Relaxed structures: Im-3m W(110) on P63/mmc Os(10-11)

9 cells of W(110) on 5 of Os(10-11), with [1-11] along [4-51-3]; the film is strained by +3.8% and +1.8% in the plane and −2.0% along its normal. The learned potential PET-MAD placed the film on the substrate, for up to three pairs of terminations. DFT then relaxed up to 6 Å on each side of the interface, with the rest of the substrate held and the rest of the film rigid, and the same atoms of each slab alone.

The interface (Os60W54), relaxed in r2SCAN+rVV10:
114
Lattice="-6.8211 -4.9194 0 6.8211 -4.9194 0 0 0 38.4" pbc="T T F"
Os -5.456 -5.082 7.448
Os -2.728 -5.082 7.448
Os 0.001 -5.082 7.448
Os 2.729 -5.082 7.448
Os 5.458 -5.082 7.448
Os -1.361 -7.308 7.735
Os 1.368 -7.308 7.735
Os -2.725 -2.389 7.735
Os 0.004 -2.389 7.735
Os 2.732 -2.389 7.735
Os 0.001 -8.903 9.425
Os -4.092 -3.984 9.425
Os -1.363 -3.984 9.425
Os 1.365 -3.984 9.425
Os 4.094 -3.984 9.425
Os -2.726 -6.247 9.736
Os 0.003 -6.247 9.736
Os 2.731 -6.247 9.736
Os -1.362 -1.328 9.736
Os 1.367 -1.328 9.736
Os -1.365 -7.745 11.505
Os 1.364 -7.745 11.505
Os -2.729 -2.825 11.505
Os 0 -2.825 11.505
Os 2.728 -2.825 11.505
Os -4.092 -5.101 11.859
Os -1.363 -5.101 11.859
Os 1.365 -5.101 11.859
Os 4.094 -5.101 11.859
Os 0.001 -0.181 11.859
Os -2.728 -6.617 13.582
Os -0.002 -6.608 13.582
Os 2.732 -6.615 13.579
Os -1.368 -1.694 13.589
Os 1.365 -1.694 13.576
Os -5.451 -3.963 13.91
Os -2.724 -3.964 13.915
Os 0.001 -3.957 13.92
Os 2.733 -3.967 13.913
Os 5.46 -3.961 13.919
Os -1.365 -5.476 15.64
Os 1.366 -5.454 15.648
Os 0.006 -0.55 15.63
Os 4.098 -5.451 15.656
Os -4.082 -5.432 15.664
Os -2.752 -7.751 16.04
Os -0.006 -7.751 15.979
Os 2.737 -7.736 16.031
Os -1.389 -2.847 16.018
Os 1.373 -2.826 15.987
Os -5.477 -4.334 17.747
Os 0.004 -4.329 17.705
Os 5.489 -4.338 17.713
Os -2.723 -4.354 17.807
Os 2.69 -4.34 17.808
Os -4.164 -6.583 18.022
Os -1.372 -6.633 18.038
Os 1.349 -6.626 17.988
Os 0.001 -1.71 17.993
Os 4.052 -6.56 18.058
W 1.491 -3.249 20.013
W 0.004 -7.673 20.068
W -0.735 -4.926 20.136
W 4.511 -4.31 20.079
W -3.815 -3.722 20.069
W -2.973 -6.492 20.198
W 2.335 -5.938 20.195
W -6.009 -5.428 20.163
W -1.467 -2.203 20.175
W 1.526 -8.147 22.302
W -1.488 -7.089 22.326
W 3.823 -6.519 22.329
W -4.528 -5.971 22.318
W 0.774 -5.436 22.312
W 6.069 -4.89 22.297
W -2.269 -4.334 22.312
W 3.044 -3.771 22.308
W 0.03 -2.712 22.313
W 0.02 -7.622 24.486
W -3.012 -6.522 24.501
W 2.292 -5.973 24.497
W -6.048 -5.429 24.489
W -0.743 -4.886 24.492
W 4.564 -4.338 24.491
W -3.774 -3.792 24.487
W 1.538 -3.247 24.483
W -1.493 -2.154 24.494
W 1.534 -8.164 26.677
W -1.498 -7.071 26.677
W 3.807 -6.525 26.677
W -4.53 -5.978 26.677
W 0.776 -5.431 26.677
W 6.081 -4.885 26.677
W -2.256 -4.338 26.677
W 3.049 -3.792 26.677
W 0.018 -2.698 26.677
W 0.019 -7.62 28.869
W -3.012 -6.527 28.869
W 2.293 -5.98 28.869
W -6.044 -5.434 28.869
W -0.739 -4.887 28.869
W 4.567 -4.34 28.869
W -3.77 -3.794 28.869
W 1.535 -3.247 28.869
W -1.496 -2.154 28.869
W 1.538 -8.171 30.964
W -1.494 -7.078 30.964
W 3.812 -6.531 30.964
W -4.525 -5.985 30.964
W 0.78 -5.438 30.964
W 6.085 -4.892 30.964
W -2.252 -4.345 30.964
W 3.054 -3.798 30.964
W 0.022 -2.705 30.964

The strained slab of Im-3m W(110) alone (W54), relaxed in r2SCAN+rVV10:
54
Lattice="-6.8211 -4.9194 0 6.8211 -4.9194 0 0 0 24" pbc="T T F"
W 0.021 -7.634 6.619
W -3.011 -6.54 6.619
W 2.294 -5.994 6.619
W -6.043 -5.447 6.619
W -0.737 -4.901 6.619
W 4.568 -4.354 6.619
W -3.769 -3.807 6.619
W 1.537 -3.261 6.619
W -1.495 -2.168 6.619
W 1.536 -8.181 8.709
W -1.496 -7.088 8.709
W 3.81 -6.541 8.709
W -4.527 -5.995 8.709
W 0.778 -5.448 8.709
W 6.083 -4.901 8.709
W -2.254 -4.355 8.709
W 3.052 -3.808 8.709
W 0.02 -2.715 8.709
W 0.02 -7.634 10.907
W -3.012 -6.541 10.907
W 2.293 -5.995 10.907
W -6.043 -5.448 10.907
W -0.738 -4.901 10.907
W 4.567 -4.355 10.907
W -3.77 -3.808 10.907
W 1.536 -3.261 10.907
W -1.496 -2.168 10.907
W 1.535 -8.18 13.096
W -1.496 -7.087 13.096
W 3.809 -6.541 13.096
W -4.528 -5.994 13.096
W 0.778 -5.447 13.096
W 6.083 -4.901 13.096
W -2.254 -4.354 13.096
W 3.051 -3.808 13.096
W 0.02 -2.714 13.096
W 0.021 -7.636 15.288
W -3.011 -6.543 15.288
W 2.295 -5.996 15.288
W -6.042 -5.45 15.288
W -0.737 -4.903 15.288
W 4.569 -4.356 15.288
W -3.768 -3.81 15.288
W 1.537 -3.263 15.288
W -1.495 -2.17 15.288
W 1.54 -8.187 17.383
W -1.492 -7.094 17.383
W 3.813 -6.547 17.383
W -4.524 -6.001 17.383
W 0.782 -5.454 17.383
W 6.087 -4.908 17.383
W -2.25 -4.361 17.383
W 3.055 -3.814 17.383
W 0.024 -2.721 17.383
